Relaxed crystal structures

Ag2HgGeSe4 (I-42m), relaxed in HSE06:
{"group": "I-42m", "cell": {"a": 5.912, "c": 12.256}, "sites": [["Ag", "4d", 0, 0.5, 0.25], ["Hg", "2a", 0, 0, 0], ["Ge", "2b", 0, 0, 0.5], ["Se", "8i", 0.2268, 0.2268, 0.3822]]}

Ag2HgGeSe4 (Pmn21), relaxed in HSE06:
{"group": "Pmn2_1", "cell": {"a": 8.254, "b": 7.424, "c": 6.989}, "sites": [["Ag", "4b", 0.2561, 0.1743, 0], ["Hg", "2a", 0, 0.6396, -0.0201], ["Ge", "2a", 0, 0.3301, 0.4833], ["Se", "2a", 0, 0.3166, 0.8235], ["Se", "2a", 0, 0.6284, 0.366], ["Se", "4b", 0.2329, 0.1687, 0.3766]]}

HgCdTe2 (R3m), relaxed in HSE06:
{"group": "R3m", "cell": {"a": 4.642, "c": 22.716}, "sites": [["Hg", "3a", 0, 0, 0], ["Cd", "3a", 0, 0, 0.4996], ["Te", "3a", 0, 0, 0.1251], ["Te", "3a", 0, 0, 0.625]]}

HgGa4Sb4Te (Cm), relaxed in HSE06:
{"group": "Cm", "cell": {"a": 14.609, "b": 4.368, "c": 10.81, "beta": 119.23}, "sites": [["Hg", "2a", 0, 0, 0], ["Ga", "2a", 0.2081, 0, 0.814], ["Ga", "2a", 0.4125, 0, 0.6091], ["Ga", "2a", 0.617, 0, 0.4289], ["Ga", "2a", 0.8168, 0, 0.2182], ["Sb", "2a", 0.0097, 0, 0.7522], ["Sb", "2a", 0.2172, 0, 0.572], ["Sb", "2a", 0.4148, 0, 0.3635], ["Te", "2a", 0.6226, 0, 0.1851], ["Sb", "2a", 0.8001, 0, 0.9637]]}
